Relaxed structures: P63/mmc Zr(10-10) on P21/m TaS3(10-1)

3 cells of Zr(10-10) on 1 of TaS3(10-1), with [1-210] along [010]; the film is strained by +3.4% and −3.1% in the plane and −0.6% along its normal. The learned potential PET-MAD placed the film on the substrate, for up to three pairs of terminations. DFT then relaxed up to 6 Å on each side of the interface, with the rest of the substrate held and the rest of the film rigid, and the same atoms of each slab alone.

The interface (36 S, 12 Ta and 30 Zr atoms), relaxed in r2SCAN+rVV10:
78
Lattice="3.3477 0 0 0 14.9459 0 0 0 43.2" pbc="T T F"
S 0.836 9.718 6.916
S 2.508 0.21 7.631
S 2.514 3.024 7.661
S 2.509 12.326 7.742
S 2.507 5.113 7.931
S 0.835 8.158 8.277
Ta 2.509 9.973 8.781
Ta 0.835 13.844 8.858
Ta 0.837 3.886 9.348
S 0.838 1.412 10.046
S 0.837 11.243 10.098
S 0.836 6.194 10.472
S 2.51 13.888 10.742
S 2.511 8.822 11.105
S 2.511 3.73 11.178
Ta 2.511 1.255 11.875
Ta 2.511 6.221 12.35
Ta 0.837 10.091 12.42
S 2.511 11.911 12.899
S 0.837 0.037 13.29
S 0.837 2.124 13.548
S 0.837 7.744 13.477
S 0.837 4.911 13.594
S 2.511 10.363 14.272
S 0.837 12.991 15.898
S 2.511 3.497 16.576
S 2.511 6.283 16.622
S 2.511 0.664 16.693
S 2.511 8.37 16.88
S 0.837 11.442 17.271
Ta 2.511 13.263 17.749
Ta 0.837 2.186 17.82
Ta 0.837 7.153 18.295
S 0.83 4.666 18.989
S 0.838 14.475 19.108
S 0.834 9.442 19.401
S 2.509 2.242 19.714
S 2.508 6.946 20.142
S 2.513 12.089 20.161
Ta 2.5 4.404 20.82
Ta 2.508 9.233 21.178
Ta 0.841 13.305 21.581
S 2.517 0.147 21.712
S 0.824 5.443 22.216
S 0.835 10.605 22.35
S 2.48 2.901 23.398
S 2.501 7.957 23.457
S 2.514 12.799 23.601
Zr 2.498 5.387 24.092
Zr 2.508 0.455 24.193
Zr 2.512 10.346 24.35
Zr 0.805 2.956 25.363
Zr 0.824 7.909 25.445
Zr 0.841 12.947 25.536
Zr 0.89 0.525 27.144
Zr 0.906 5.462 27.137
Zr 0.884 10.47 27.232
Zr 2.551 2.998 28.147
Zr 2.548 7.959 28.162
Zr 2.542 12.978 28.199
Zr 2.558 0.496 30.056
Zr 2.558 5.478 30.056
Zr 2.558 10.46 30.056
Zr 0.886 2.986 30.909
Zr 0.886 7.968 30.909
Zr 0.886 12.95 30.909
Zr 0.868 0.502 32.844
Zr 0.868 5.484 32.844
Zr 0.868 10.466 32.844
Zr 2.546 2.99 33.621
Zr 2.546 7.972 33.621
Zr 2.546 12.954 33.621
Zr 2.531 0.499 35.511
Zr 2.531 5.481 35.511
Zr 2.531 10.463 35.511
Zr 0.855 2.99 36.246
Zr 0.855 7.972 36.246
Zr 0.855 12.954 36.246

The slab of P21/m TaS3(10-1) alone (36 S and 12 Ta atoms), relaxed in r2SCAN+rVV10:
48
Lattice="3.3477 0 0 0 14.9459 0 0 0 30.24" pbc="T T F"
S 0.836 9.718 6.949
S 2.508 0.21 7.665
S 2.514 3.024 7.694
S 2.509 12.326 7.775
S 2.507 5.113 7.964
S 0.835 8.158 8.31
Ta 2.509 9.973 8.814
Ta 0.835 13.844 8.891
Ta 0.837 3.886 9.381
S 0.838 1.412 10.079
S 0.837 11.243 10.131
S 0.836 6.194 10.505
S 2.51 13.888 10.775
S 2.511 8.822 11.138
S 2.511 3.73 11.211
Ta 2.511 1.255 11.908
Ta 2.511 6.221 12.383
Ta 0.837 10.091 12.454
S 2.511 11.911 12.932
S 0.837 0.037 13.323
S 0.837 7.744 13.51
S 0.837 2.124 13.581
S 0.837 4.911 13.627
S 2.511 10.363 14.305
S 0.837 12.991 15.931
S 2.511 3.497 16.61
S 2.511 0.664 16.726
S 2.511 6.283 16.655
S 2.511 8.37 16.913
S 0.837 11.442 17.304
Ta 2.511 13.263 17.783
Ta 0.837 2.186 17.853
Ta 0.837 7.153 18.328
S 0.837 4.678 19.029
S 0.837 14.54 19.107
S 0.837 9.474 19.446
S 2.511 2.21 19.74
S 2.511 12.101 20.095
S 2.511 7.005 20.167
Ta 2.511 4.527 20.873
Ta 2.511 9.504 21.328
Ta 0.837 13.366 21.426
S 2.512 0.24 21.933
S 0.837 3.304 22.286
S 0.837 5.416 22.532
S 0.838 11.016 22.461
S 0.837 8.189 22.569
S 2.511 13.616 23.289

The strained slab of P63/mmc Zr(10-10) alone (30 Zr atoms), relaxed in r2SCAN+rVV10:
30
Lattice="3.3477 0 0 0 14.9459 0 0 0 25.6" pbc="T T F"
Zr 2.627 0.506 6.816
Zr 2.627 5.488 6.816
Zr 2.627 10.47 6.816
Zr 0.949 2.997 7.684
Zr 0.949 7.979 7.684
Zr 0.949 12.961 7.684
Zr 0.958 0.506 9.582
Zr 0.958 5.488 9.582
Zr 0.958 10.47 9.582
Zr 2.63 2.996 10.447
Zr 2.63 7.978 10.447
Zr 2.63 12.96 10.447
Zr 2.636 0.504 12.374
Zr 2.636 5.486 12.374
Zr 2.636 10.468 12.374
Zr 0.963 2.995 13.227
Zr 0.963 7.977 13.227
Zr 0.963 12.959 13.227
Zr 0.946 0.51 15.162
Zr 0.946 5.492 15.162
Zr 0.946 10.474 15.162
Zr 2.624 2.998 15.939
Zr 2.624 7.98 15.939
Zr 2.624 12.962 15.939
Zr 2.608 0.507 17.829
Zr 2.608 5.489 17.829
Zr 2.608 10.471 17.829
Zr 0.933 2.998 18.565
Zr 0.933 7.98 18.565
Zr 0.933 12.962 18.565
